Relaxed structures from a DFT study of O on C's site at the C core of the basal 30° Shockley partial in SiC (P63mc)

They can include metastable forms and reference structures, such as a clean host or a free molecule. Learned potentials proposed many of the starting structures, and made any amorphous part.

The host after the guest has left (448 C and 448 Si atoms), relaxed in r2SCAN:
896
Lattice="19.1785 -20.1684 -0.681 18.2296 20.1684 0.7312 0 0 12.3107" pbc="T T T"
Si 20.817 -2.201 0.134
C 15.403 -0.336 0.054
C 17.269 -17.959 0.191
Si 20.836 -17.335 0.192
C 20.888 -15.444 0.248
C 20.897 -5.355 0.242
Si 19.105 -4.731 0.23
C 19.052 -2.835 0.161
C 24.432 -2.802 0.184
Si 15.491 -2.224 0.18
Si 26.208 -2.139 0.196
Si 11.792 0.253 0.217
C 15.552 -15.437 0.285
Si 19.113 -14.811 0.258
C 19.141 -12.916 0.29
C 24.499 -12.925 0.313
Si 15.585 -12.29 0.323
Si 20.925 -12.292 0.29
C 15.592 -10.406 0.321
C 20.932 -10.4 0.302
Si 17.369 -9.774 0.301
Si 22.714 -9.765 0.323
C 17.362 -7.881 0.282
C 22.706 -7.863 0.317
Si 15.583 -7.263 0.298
Si 20.918 -7.246 0.283
C 15.563 -5.378 0.268
Si 13.783 -4.76 0.306
Si 24.473 -4.698 0.278
C 13.742 -2.869 0.255
C 13.805 -12.906 0.364
C 10.257 -10.393 0.427
C 26.288 -10.405 0.384
Si 12.037 -9.777 0.373
C 12.033 -7.895 0.355
Si 10.253 -7.289 0.407
Si 26.285 -7.213 0.391
C 10.248 -5.418 0.413
C 26.28 -5.301 0.358
Si 28.07 -9.77 0.45
C 28.066 -7.858 0.476
Si 8.476 -4.793 0.506
Si 29.895 -4.701 0.543
Si 10.229 -2.319 0.519
C 31.673 -5.353 0.596
C 8.474 -2.919 0.568
C 29.94 -2.804 0.603
Si 4.999 -2.223 0.641
C 3.22 -2.846 0.658
Si 31.753 -2.194 0.689
C 5.082 -0.329 0.713
C 31.88 -0.299 0.835
Si 3.329 0.31 0.755
Si 8.594 0.26 0.763
Si 35.42 0.319 0.838
Si 30.142 0.342 0.909
C 3.427 2.2 0.869
Si 7.036 2.801 0.944
C 8.812 2.136 1.007
C 30.202 2.24 1.024
Si 33.739 2.843 0.961
C 7.082 4.693 0.997
Si 5.299 5.341 0.964
Si 7.111 7.858 1.04
C 10.218 -0.509 1.081
Si 28.48 2.969 1.141
Si 10.7 5.295 1.118
Si 32.017 5.372 1.069
C 10.69 7.21 1.122
C 28.49 4.825 1.162
Si 26.71 5.418 1.24
C 26.708 7.295 1.231
Si 12.473 7.85 1.205
Si 28.488 7.902 1.172
C 12.465 9.751 1.215
Si 24.926 10.397 1.226
C 24.929 12.279 1.221
Si 12.472 12.921 1.247
C 24.998 2.25 1.315
Si 12.537 2.794 1.347
C 12.503 4.686 1.252
C 23.182 4.751 1.322
Si 16.076 5.346 1.327
Si 21.404 5.371 1.342
C 16.052 7.243 1.283
C 21.384 7.263 1.309
Si 17.828 7.873 1.304
Si 23.154 7.895 1.284
C 17.818 9.763 1.292
C 23.15 9.774 1.265
Si 14.249 10.387 1.261
Si 19.596 10.397 1.292
C 14.253 12.288 1.281
C 19.603 12.29 1.299
Si 17.827 12.913 1.308
Si 23.158 12.907 1.267
C 17.852 14.802 1.339
C 23.174 14.79 1.295
Si 16.081 15.436 1.338
Si 21.41 15.429 1.333
Si 25.074 0.35 1.436
C 14.357 2.189 1.417
C 19.704 2.213 1.428
Si 17.915 2.833 1.427
Si 23.224 2.863 1.371
C 17.864 4.723 1.358
C 16.132 17.332 1.4
Si 17.922 17.961 1.417
C 23.344 -0.299 1.526
Si 19.799 0.318 1.535
C 18.002 19.857 1.497
C 18.042 -0.322 1.576
Si 14.537 0.295 1.585
C 19.934 -17.962 1.719
Si 18.168 -17.332 1.738
C 16.383 -2.844 1.733
C 21.731 -2.825 1.694
Si 18.143 -2.211 1.686
Si 23.501 -2.183 1.689
C 12.847 -0.369 1.673
C 18.216 -15.442 1.792
Si 16.446 -14.807 1.823
Si 21.789 -14.813 1.797
C 21.817 -12.916 1.828
Si 18.252 -12.292 1.834
C 18.259 -10.403 1.839
Si 20.038 -9.77 1.838
C 14.705 -7.896 1.846
C 20.029 -7.873 1.824
Si 18.246 -7.255 1.816
C 18.222 -5.366 1.78
C 23.582 -5.337 1.819
Si 16.436 -4.74 1.793
Si 21.782 -4.72 1.775
C 27.206 -2.723 1.815
Si 12.874 -2.263 1.803
C 16.471 -12.914 1.854
Si 12.924 -12.277 1.913
Si 23.606 -12.296 1.85
C 12.928 -10.399 1.906
C 23.61 -10.398 1.869
Si 14.707 -9.779 1.866
Si 25.393 -9.762 1.913
C 25.388 -7.85 1.919
Si 12.93 -7.288 1.883
Si 23.597 -7.232 1.86
C 12.928 -5.421 1.866
Si 11.154 -4.84 1.94
Si 27.191 -4.656 1.903
C 11.167 -3.01 1.942
Si 9.366 -9.773 1.974
C 9.365 -7.893 1.962
Si 7.588 -7.28 2.023
Si 28.965 -7.226 2.033
C 7.59 -5.407 2.047
C 28.975 -5.32 2.05
Si 5.828 -4.758 2.105
Si 7.602 -2.253 2.12
Si 29.052 -2.162 2.143
Si 32.581 -4.725 2.159
C 5.843 -2.872 2.164
C 32.632 -2.827 2.227
Si 2.354 -2.211 2.215
C 7.614 -0.36 2.217
Si 34.431 -2.203 2.265
C 2.438 -0.315 2.291
Si 0.676 0.315 2.314
Si 5.928 0.301 2.29
Si 27.635 0.548 2.347
C 34.519 -0.308 2.364
Si 32.761 0.327 2.401
C 6.101 2.187 2.446
Si 4.333 2.83 2.431
C 29.274 -0.295 2.454
C 32.845 2.217 2.495
C 4.388 4.719 2.487
Si 9.8 2.738 2.609
Si 31.092 2.859 2.565
C 9.797 4.651 2.624
C 31.125 4.748 2.614
Si 8.002 5.308 2.558
C 8.008 7.22 2.584
C 27.62 2.367 2.704
Si 29.37 5.416 2.693
C 29.377 7.293 2.703
Si 9.793 7.847 2.652
C 9.787 9.753 2.679
Si 11.569 10.39 2.745
C 10.244 -0.517 2.821
Si 25.852 2.916 2.824
C 25.827 4.789 2.797
Si 13.393 5.323 2.802
Si 24.054 5.395 2.844
C 13.374 7.227 2.761
C 18.721 7.253 2.849
C 24.043 7.28 2.82
Si 15.154 7.863 2.81
Si 20.494 7.882 2.845
Si 25.818 7.902 2.776
C 15.143 9.756 2.806
C 20.486 9.768 2.829
C 25.816 9.777 2.758
Si 16.925 10.392 2.828
Si 22.262 10.401 2.809
C 11.569 12.298 2.771
C 16.931 12.289 2.841
C 22.268 12.29 2.81
Si 15.152 12.913 2.83
Si 20.496 12.913 2.838
C 11.638 2.152 2.877
C 22.356 2.228 2.929
C 15.189 4.71 2.87
C 20.527 4.734 2.892
Si 18.746 5.359 2.889
C 15.178 14.805 2.861
C 20.518 14.8 2.869
Si 18.75 15.434 2.887
C 18.799 17.329 2.944
C 26.054 -0.249 2.99
Si 22.446 0.333 3.044
C 17.036 2.204 2.979
Si 15.236 2.821 2.953
Si 20.577 2.845 2.951
C 20.7 -0.314 3.09
Si 11.868 0.263 3.124
Si 17.146 0.309 3.108
C 19.05 -2.836 3.236
Si 20.814 -2.201 3.211
C 15.396 -0.332 3.164
C 17.27 -17.959 3.267
Si 20.834 -17.335 3.272
C 20.887 -15.444 3.326
Si 19.113 -14.811 3.337
C 15.562 -5.378 3.349
C 20.896 -5.356 3.32
Si 19.104 -4.731 3.307
C 24.448 -2.789 3.261
Si 15.492 -2.221 3.271
Si 26.236 -2.12 3.28
C 15.553 -15.436 3.361
C 13.806 -12.906 3.441
C 19.141 -12.916 3.368
C 24.501 -12.928 3.391
Si 15.585 -12.29 3.402
Si 20.925 -12.292 3.368
C 15.592 -10.406 3.402
C 20.932 -10.4 3.38
Si 17.369 -9.774 3.379
Si 22.713 -9.765 3.401
C 12.033 -7.894 3.433
C 17.362 -7.881 3.362
C 22.705 -7.864 3.394
Si 15.582 -7.263 3.376
Si 20.918 -7.246 3.361
C 26.282 -5.301 3.434
Si 13.782 -4.758 3.389
Si 24.479 -4.692 3.355
C 13.742 -2.865 3.353
Si 10.249 -2.32 3.414
C 10.256 -10.392 3.504
C 26.288 -10.405 3.461
Si 12.036 -9.776 3.453
Si 28.071 -9.77 3.527
Si 10.253 -7.288 3.494
Si 26.285 -7.213 3.468
C 10.249 -5.416 3.498
C 28.067 -7.858 3.553
Si 8.479 -4.787 3.573
Si 29.893 -4.702 3.625
C 8.486 -2.908 3.612
C 31.672 -5.353 3.674
C 3.219 -2.847 3.743
C 29.936 -2.805 3.693
Si 4.997 -2.224 3.727
Si 8.667 0.246 3.669
Si 31.748 -2.189 3.774
C 5.073 -0.329 3.825
C 31.86 -0.295 3.932
Si 3.324 0.31 3.854
Si 35.423 0.319 3.912
Si 30.102 0.35 4.005
C 3.425 2.201 3.95
Si 7.05 2.785 4.015
Si 33.74 2.844 4.037
Si 5.303 5.336 4.041
C 8.847 2.113 4.066
C 30.205 2.238 4.109
C 7.09 4.683 4.073
Si 32.018 5.372 4.146
Si 7.111 7.859 4.117
Si 28.474 2.926 4.228
C 28.486 4.801 4.244
Si 10.698 5.295 4.199
C 10.69 7.21 4.201
Si 28.487 7.904 4.249
C 12.497 4.681 4.336
Si 26.712 5.413 4.318
C 26.709 7.293 4.309
Si 12.472 7.851 4.283
C 12.464 9.751 4.293
C 23.149 9.774 4.342
Si 14.248 10.387 4.339
Si 24.926 10.397 4.304
C 24.928 12.278 4.3
Si 12.472 12.921 4.325
Si 23.158 12.906 4.346
C 24.998 2.259 4.389
Si 12.524 2.784 4.431
Si 23.224 2.864 4.446
C 17.865 4.724 4.436
C 23.182 4.751 4.398
Si 16.077 5.347 4.405
Si 21.404 5.371 4.419
C 16.052 7.244 4.361
C 21.384 7.263 4.386
Si 17.828 7.874 4.381
Si 23.153 7.894 4.361
C 17.818 9.763 4.369
Si 19.597 10.397 4.369
C 14.253 12.289 4.359
C 19.603 12.29 4.376
Si 17.827 12.913 4.385
C 17.853 14.802 4.416
C 23.174 14.789 4.377
Si 16.081 15.436 4.415
Si 21.41 15.429 4.414
Si 25.112 0.367 4.497
C 14.341 2.187 4.5
C 19.706 2.214 4.506
Si 17.918 2.835 4.505
C 16.133 17.331 4.476
Si 17.922 17.961 4.493
C 23.361 -0.291 4.586
Si 19.805 0.318 4.613
C 18.004 19.857 4.57
C 18.058 -0.324 4.654
Si 14.452 0.296 4.678
C 19.93 -17.961 4.797
Si 18.166 -17.331 4.816
C 16.393 -2.848 4.81
C 21.732 -2.822 4.769
Si 18.15 -2.212 4.764
Si 23.505 -2.176 4.761
C 12.663 -0.354 4.771
C 18.215 -15.442 4.87
Si 16.446 -14.808 4.901
Si 21.792 -14.817 4.874
C 16.471 -12.915 4.932
C 21.819 -12.918 4.905
Si 18.251 -12.292 4.911
Si 23.606 -12.295 4.927
C 18.26 -10.404 4.917
C 23.61 -10.398 4.946
Si 14.702 -9.773 4.944
Si 20.038 -9.77 4.915
C 14.694 -7.883 4.924
C 20.03 -7.874 4.902
Si 18.247 -7.255 4.894
Si 23.597 -7.232 4.936
C 12.894 -5.382 4.944
C 18.225 -5.367 4.858
C 23.582 -5.337 4.893
Si 16.441 -4.741 4.87
Si 21.783 -4.718 4.851
C 27.198 -2.733 4.896
Si 12.828 -2.236 4.885
Si 12.924 -12.277 4.99
C 12.928 -10.399 4.983
Si 25.394 -9.762 4.991
C 9.362 -7.901 5.039
C 25.388 -7.849 4.997
Si 12.913 -7.268 4.96
Si 11.113 -4.76 5.021
Si 27.188 -4.66 4.981
C 11.067 -2.834 5.028
Si 9.364 -9.777 5.052
Si 7.589 -7.278 5.099
Si 28.965 -7.228 5.111
C 7.598 -5.403 5.122
C 28.973 -5.324 5.129
Si 5.838 -4.752 5.182
Si 32.583 -4.726 5.236
C 5.876 -2.858 5.24
Si 7.665 -2.261 5.194
Si 29.022 -2.15 5.222
C 32.637 -2.83 5.302
Si 2.347 -2.211 5.293
Si 34.434 -2.203 5.342
C 7.826 -0.369 5.272
C 2.418 -0.316 5.37
C 34.529 -0.308 5.439
Si 0.665 0.316 5.393
Si 6.025 0.285 5.354
C 29.161 -0.265 5.515
Si 32.775 0.328 5.47
C 6.125 2.173 5.521
Si 4.343 2.818 5.506
C 32.849 2.218 5.572
Si 31.097 2.861 5.639
C 4.394 4.711 5.564
Si 8.001 5.308 5.636
Si 9.781 2.725 5.697
C 9.791 4.644 5.702
C 31.127 4.75 5.69
C 8.008 7.22 5.662
Si 9.792 7.848 5.73
C 27.591 2.37 5.778
Si 29.372 5.419 5.763
C 13.375 7.229 5.837
C 29.377 7.295 5.777
C 9.787 9.753 5.756
C 25.815 9.775 5.835
Si 11.569 10.39 5.823
C 11.569 12.298 5.849
Si 25.837 2.926 5.899
C 15.191 4.711 5.945
C 25.822 4.796 5.877
Si 13.395 5.327 5.877
Si 24.051 5.398 5.922
C 18.721 7.253 5.927
C 24.041 7.282 5.898
Si 15.154 7.864 5.888
Si 20.494 7.882 5.923
Si 25.817 7.901 5.853
C 15.144 9.757 5.884
C 20.486 9.768 5.907
Si 16.925 10.392 5.906
Si 22.262 10.4 5.886
C 16.932 12.289 5.919
C 22.267 12.288 5.888
Si 15.153 12.913 5.907
Si 20.495 12.912 5.916
C 15.179 14.805 5.939
C 20.516 14.799 5.947
C 25.947 -0.287 6.046
C 11.607 2.133 5.973
C 22.36 2.228 6.007
Si 15.239 2.822 6.027
Si 20.578 2.845 6.03
C 20.528 4.734 5.971
Si 18.746 5.358 5.967
Si 18.749 15.434 5.965
C 18.794 17.328 6.022
Si 22.457 0.333 6.115
Si 27.59 0.552 6.141
C 17.037 2.204 6.053
C 15.403 -0.336 6.209
C 20.707 -0.313 6.168
Si 17.149 0.308 6.166
C 17.269 -17.959 6.346
Si 20.836 -17.335 6.348
C 19.052 -2.835 6.316
C 24.432 -2.802 6.34
Si 15.491 -2.225 6.336
Si 20.817 -2.201 6.29
C 15.552 -15.437 6.44
C 20.888 -15.444 6.403
Si 19.113 -14.811 6.414
C 19.141 -12.916 6.445
Si 20.925 -12.292 6.446
C 17.362 -7.881 6.438
Si 20.918 -7.246 6.439
C 15.563 -5.378 6.423
C 20.896 -5.355 6.398
Si 19.105 -4.731 6.385
Si 24.473 -4.698 6.433
C 13.742 -2.869 6.41
Si 26.208 -2.139 6.351
Si 11.792 0.252 6.372
C 13.805 -12.906 6.519
C 24.499 -12.925 6.468
Si 15.585 -12.29 6.478
C 15.592 -10.406 6.477
C 20.932 -10.4 6.457
C 26.288 -10.405 6.539
Si 12.037 -9.777 6.529
Si 17.369 -9.774 6.456
Si 22.714 -9.765 6.478
C 12.033 -7.895 6.511
C 22.706 -7.863 6.472
Si 15.583 -7.263 6.453
Si 26.285 -7.213 6.547
C 26.28 -5.301 6.513
Si 13.783 -4.76 6.461
C 10.257 -10.393 6.582
Si 28.07 -9.77 6.606
C 28.066 -7.858 6.632
Si 10.253 -7.289 6.562
C 10.248 -5.418 6.569
Si 8.476 -4.793 6.661
Si 29.895 -4.701 6.698
C 8.474 -2.919 6.723
Si 10.229 -2.318 6.675
C 31.673 -5.353 6.751
C 3.22 -2.846 6.814
C 29.94 -2.804 6.758
Si 4.999 -2.223 6.796
Si 31.753 -2.194 6.844
C 5.082 -0.329 6.869
Si 3.329 0.31 6.911
Si 8.594 0.26 6.918
C 31.88 -0.299 6.991
Si 35.42 0.319 6.994
C 3.427 2.2 7.025
Si 30.142 0.342 7.064
Si 7.036 2.801 7.1
Si 33.739 2.843 7.116
Si 5.299 5.341 7.119
C 10.218 -0.509 7.237
C 8.812 2.136 7.162
C 30.202 2.24 7.18
C 7.082 4.693 7.152
Si 32.017 5.372 7.224
Si 7.111 7.858 7.195
Si 28.48 2.969 7.297
C 28.49 4.825 7.318
Si 10.7 5.295 7.274
C 10.69 7.21 7.277
Si 28.488 7.902 7.328
C 12.503 4.686 7.407
Si 26.71 5.418 7.395
C 16.052 7.243 7.439
C 26.708 7.295 7.386
Si 12.473 7.85 7.36
Si 23.154 7.895 7.439
C 12.465 9.751 7.371
C 17.818 9.763 7.447
C 23.15 9.774 7.42
Si 14.249 10.387 7.416
Si 19.596 10.397 7.447
Si 24.926 10.397 7.382
C 14.253 12.288 7.436
C 24.929 12.279 7.376
Si 12.472 12.921 7.403
Si 23.158 12.907 7.422
C 24.998 2.25 7.47
Si 12.537 2.794 7.503
Si 23.224 2.863 7.527
C 17.864 4.723 7.514
C 23.182 4.751 7.477
Si 16.076 5.346 7.483
Si 21.404 5.371 7.497
C 21.384 7.263 7.464
Si 17.828 7.873 7.459
C 19.603 12.29 7.454
Si 17.827 12.913 7.463
C 17.852 14.802 7.494
C 23.174 14.79 7.45
Si 16.081 15.436 7.493
Si 21.41 15.429 7.489
Si 25.074 0.35 7.592
C 14.357 2.189 7.572
C 19.704 2.213 7.583
Si 17.915 2.833 7.582
C 16.132 17.332 7.555
Si 17.922 17.961 7.572
C 18.042 -0.322 7.731
C 23.344 -0.299 7.681
Si 14.537 0.295 7.74
Si 19.799 0.318 7.69
C 18.002 19.857 7.653
C 21.731 -2.825 7.85
Si 18.143 -2.211 7.841
Si 23.501 -2.183 7.844
C 12.847 -0.369 7.828
C 19.934 -17.962 7.874
Si 18.168 -17.332 7.893
C 18.216 -15.442 7.948
C 18.222 -5.366 7.935
Si 16.436 -4.74 7.948
Si 21.782 -4.72 7.93
C 16.383 -2.844 7.888
Si 16.446 -14.807 7.978
Si 21.789 -14.813 7.952
C 16.471 -12.914 8.009
C 21.817 -12.916 7.983
Si 18.252 -12.292 7.989
Si 23.606 -12.296 8.006
C 18.259 -10.403 7.994
C 23.61 -10.398 8.024
Si 14.707 -9.779 8.021
Si 20.038 -9.77 7.993
C 14.705 -7.896 8.002
C 20.029 -7.873 7.979
Si 12.93 -7.288 8.038
Si 18.246 -7.255 7.971
Si 23.597 -7.232 8.016
C 12.928 -5.421 8.021
C 23.582 -5.337 7.974
C 27.206 -2.723 7.971
Si 12.874 -2.263 7.958
Si 12.924 -12.277 8.068
C 12.928 -10.399 8.061
Si 9.365 -9.773 8.13
Si 25.393 -9.762 8.068
C 9.365 -7.893 8.117
C 25.388 -7.85 8.075
Si 11.154 -4.84 8.095
Si 27.191 -4.656 8.058
C 11.167 -3.01 8.097
Si 7.588 -7.28 8.178
Si 28.965 -7.226 8.188
C 7.59 -5.407 8.202
C 28.975 -5.32 8.206
Si 5.828 -4.758 8.26
Si 32.581 -4.725 8.314
C 5.843 -2.872 8.32
Si 7.602 -2.253 8.276
Si 29.052 -2.162 8.298
C 32.632 -2.827 8.382
Si 2.355 -2.211 8.37
Si 34.431 -2.203 8.421
C 7.614 -0.36 8.372
C 2.438 -0.315 8.446
Si 5.928 0.301 8.445
C 34.519 -0.308 8.52
Si 0.676 0.315 8.469
Si 27.635 0.548 8.502
C 29.274 -0.295 8.609
Si 32.761 0.327 8.556
C 6.101 2.187 8.602
Si 4.333 2.83 8.586
C 4.388 4.719 8.642
C 32.845 2.217 8.65
Si 31.092 2.859 8.721
Si 8.002 5.308 8.713
C 8.008 7.22 8.739
Si 9.8 2.738 8.764
C 9.797 4.651 8.779
C 31.125 4.748 8.769
Si 29.37 5.416 8.849
Si 9.793 7.847 8.807
C 9.787 9.753 8.834
C 27.62 2.367 8.86
C 13.374 7.227 8.916
C 29.377 7.293 8.858
Si 25.818 7.902 8.932
C 25.816 9.777 8.913
Si 11.569 10.39 8.9
C 11.569 12.298 8.927
C 10.244 -0.517 8.977
C 11.638 2.152 9.033
Si 25.852 2.916 8.98
C 15.189 4.71 9.025
C 20.527 4.734 9.048
C 25.827 4.789 8.953
Si 13.393 5.323 8.958
Si 18.746 5.359 9.044
Si 24.054 5.395 9
C 18.721 7.253 9.004
C 24.043 7.28 8.975
Si 15.154 7.863 8.966
Si 20.494 7.882 9.001
C 15.143 9.756 8.961
C 20.486 9.768 8.984
Si 16.925 10.392 8.983
Si 22.262 10.401 8.964
C 16.931 12.289 8.997
C 22.268 12.29 8.965
Si 15.152 12.913 8.985
Si 20.496 12.913 8.993
C 15.178 14.805 9.016
C 20.518 14.8 9.024
Si 18.75 15.434 9.042
C 26.054 -0.249 9.145
C 17.036 2.204 9.135
C 22.356 2.228 9.084
Si 15.236 2.821 9.108
Si 20.577 2.845 9.107
C 18.799 17.329 9.1
C 20.7 -0.314 9.245
Si 22.446 0.333 9.199
C 15.396 -0.332 9.32
Si 11.868 0.263 9.279
Si 17.146 0.309 9.264
C 17.27 -17.959 9.423
Si 20.834 -17.335 9.427
C 19.05 -2.836 9.392
C 24.448 -2.789 9.416
Si 15.491 -2.221 9.426
Si 20.814 -2.201 9.367
Si 26.236 -2.12 9.435
C 15.553 -15.436 9.517
C 20.887 -15.444 9.481
Si 19.113 -14.811 9.492
C 19.141 -12.916 9.523
C 24.501 -12.928 9.546
Si 20.925 -12.292 9.524
C 20.932 -10.4 9.535
Si 17.369 -9.774 9.534
C 17.362 -7.881 9.517
C 22.705 -7.864 9.55
Si 15.582 -7.263 9.531
Si 20.918 -7.246 9.517
C 15.562 -5.377 9.504
C 20.896 -5.356 9.476
Si 13.782 -4.758 9.544
Si 19.104 -4.731 9.462
Si 24.479 -4.692 9.51
C 13.742 -2.865 9.508
C 13.806 -12.906 9.596
Si 15.585 -12.29 9.557
C 15.592 -10.406 9.557
C 26.288 -10.405 9.617
Si 12.036 -9.776 9.608
Si 22.713 -9.765 9.556
C 12.033 -7.894 9.589
Si 10.253 -7.288 9.65
Si 26.285 -7.213 9.623
C 26.282 -5.301 9.589
Si 10.249 -2.32 9.569
C 10.256 -10.392 9.659
Si 28.071 -9.77 9.683
C 28.067 -7.858 9.708
C 10.249 -5.416 9.654
Si 8.479 -4.787 9.728
C 31.672 -5.353 9.829
Si 29.893 -4.702 9.78
C 8.486 -2.908 9.768
C 29.936 -2.805 9.848
Si 8.666 0.246 9.824
C 3.219 -2.847 9.898
Si 4.997 -2.224 9.882
Si 31.748 -2.189 9.929
C 5.073 -0.329 9.981
Si 3.324 0.31 10.009
C 31.86 -0.295 10.087
Si 35.423 0.319 10.068
C 3.425 2.201 10.105
Si 30.102 0.35 10.16
C 8.847 2.113 10.222
Si 7.05 2.785 10.17
Si 33.74 2.844 10.192
C 7.09 4.683 10.228
Si 5.303 5.336 10.196
C 30.205 2.238 10.264
Si 32.018 5.372 10.301
Si 7.111 7.859 10.273
Si 28.474 2.926 10.383
C 28.486 4.801 10.399
Si 10.698 5.295 10.355
C 10.69 7.21 10.356
Si 12.472 7.851 10.438
Si 28.487 7.904 10.405
C 12.464 9.751 10.448
C 24.998 2.259 10.544
C 12.497 4.681 10.491
Si 26.712 5.413 10.473
C 16.052 7.244 10.516
C 21.384 7.263 10.542
C 26.709 7.293 10.464
Si 17.828 7.874 10.537
Si 23.154 7.894 10.516
C 17.818 9.763 10.525
C 23.149 9.774 10.498
Si 14.248 10.387 10.494
Si 19.597 10.397 10.524
Si 24.926 10.397 10.46
C 14.253 12.289 10.514
C 19.603 12.29 10.532
C 24.928 12.278 10.455
Si 12.472 12.921 10.48
Si 17.827 12.913 10.54
Si 23.158 12.906 10.502
C 23.174 14.789 10.533
Si 12.524 2.784 10.586
Si 23.224 2.864 10.601
C 17.865 4.724 10.591
C 23.182 4.751 10.554
Si 16.077 5.347 10.56
Si 21.404 5.371 10.574
C 17.853 14.802 10.571
Si 16.081 15.436 10.57
Si 21.41 15.429 10.569
C 16.133 17.331 10.631
Si 17.922 17.961 10.648
C 23.361 -0.291 10.742
Si 25.112 0.367 10.652
C 14.341 2.187 10.655
C 19.706 2.214 10.661
Si 17.918 2.835 10.66
C 18.004 19.857 10.725
C 18.058 -0.324 10.809
Si 14.452 0.296 10.833
Si 19.805 0.318 10.768
C 21.732 -2.822 10.925
Si 18.15 -2.212 10.919
Si 23.505 -2.176 10.916
C 12.663 -0.354 10.927
C 19.93 -17.961 10.952
Si 18.166 -17.331 10.971
C 18.215 -15.442 11.026
Si 21.792 -14.817 11.029
Si 18.247 -7.255 11.049
C 18.225 -5.367 11.013
C 23.582 -5.337 11.048
Si 16.441 -4.741 11.025
Si 21.783 -4.718 11.007
C 16.393 -2.848 10.965
Si 12.828 -2.236 11.04
Si 16.446 -14.808 11.056
C 16.471 -12.915 11.087
C 21.819 -12.918 11.06
Si 12.924 -12.277 11.145
Si 18.251 -12.292 11.067
Si 23.606 -12.295 11.083
C 12.928 -10.399 11.139
C 18.26 -10.404 11.072
C 23.61 -10.398 11.101
Si 14.702 -9.773 11.099
Si 20.038 -9.77 11.071
Si 25.394 -9.762 11.146
C 14.694 -7.883 11.079
C 20.03 -7.874 11.057
Si 12.913 -7.268 11.116
Si 23.597 -7.232 11.092
C 12.894 -5.382 11.099
Si 27.188 -4.66 11.137
C 27.198 -2.733 11.052
Si 9.364 -9.777 11.207
C 9.362 -7.901 11.194
C 25.388 -7.849 11.152
Si 11.113 -4.76 11.176
C 11.067 -2.834 11.183
Si 7.589 -7.278 11.254
Si 28.965 -7.228 11.266
C 7.598 -5.403 11.277
C 28.973 -5.324 11.284
Si 5.838 -4.752 11.337
Si 7.665 -2.261 11.349
Si 32.583 -4.726 11.391
C 5.876 -2.858 11.395
Si 2.347 -2.211 11.448
Si 29.022 -2.15 11.377
C 7.826 -0.369 11.427
C 32.637 -2.83 11.457
Si 34.434 -2.203 11.497
C 2.418 -0.316 11.525
Si 0.665 0.316 11.548
Si 6.025 0.285 11.509
C 34.529 -0.308 11.594
Si 32.775 0.328 11.625
C 29.161 -0.265 11.67
C 6.125 2.173 11.677
C 32.849 2.218 11.727
Si 4.343 2.818 11.662
C 4.394 4.711 11.719
Si 31.097 2.861 11.795
C 31.127 4.75 11.846
Si 8.001 5.308 11.792
C 8.008 7.22 11.817
C 27.591 2.37 11.933
Si 9.781 2.725 11.852
C 9.791 4.644 11.858
Si 29.372 5.419 11.918
C 29.377 7.295 11.932
Si 9.792 7.848 11.885
C 9.787 9.753 11.912
C 25.822 4.796 12.032
Si 13.395 5.327 12.032
C 13.375 7.229 11.993
Si 15.154 7.864 12.043
Si 25.817 7.901 12.009
C 15.144 9.757 12.039
C 25.815 9.775 11.99
Si 11.569 10.39 11.978
Si 22.262 10.4 12.042
C 11.569 12.298 12.004
C 22.267 12.288 12.043
C 11.607 2.133 12.129
Si 25.837 2.926 12.054
C 15.191 4.711 12.1
C 20.528 4.734 12.126
Si 18.746 5.358 12.122
Si 24.051 5.398 12.077
C 18.721 7.253 12.082
C 24.041 7.282 12.053
Si 20.494 7.882 12.078
C 20.486 9.768 12.062
Si 16.925 10.392 12.061
C 16.932 12.289 12.074
Si 15.153 12.913 12.063
Si 20.495 12.912 12.071
C 15.179 14.805 12.094
C 20.516 14.799 12.102
Si 18.749 15.434 12.12
C 25.947 -0.287 12.201
C 17.037 2.204 12.208
C 22.36 2.228 12.162
Si 15.239 2.822 12.183
Si 20.578 2.845 12.185
C 18.794 17.328 12.178
C 20.707 -0.313 12.323
Si 17.149 0.308 12.321
Si 22.457 0.333 12.27
Si 27.59 0.552 12.296
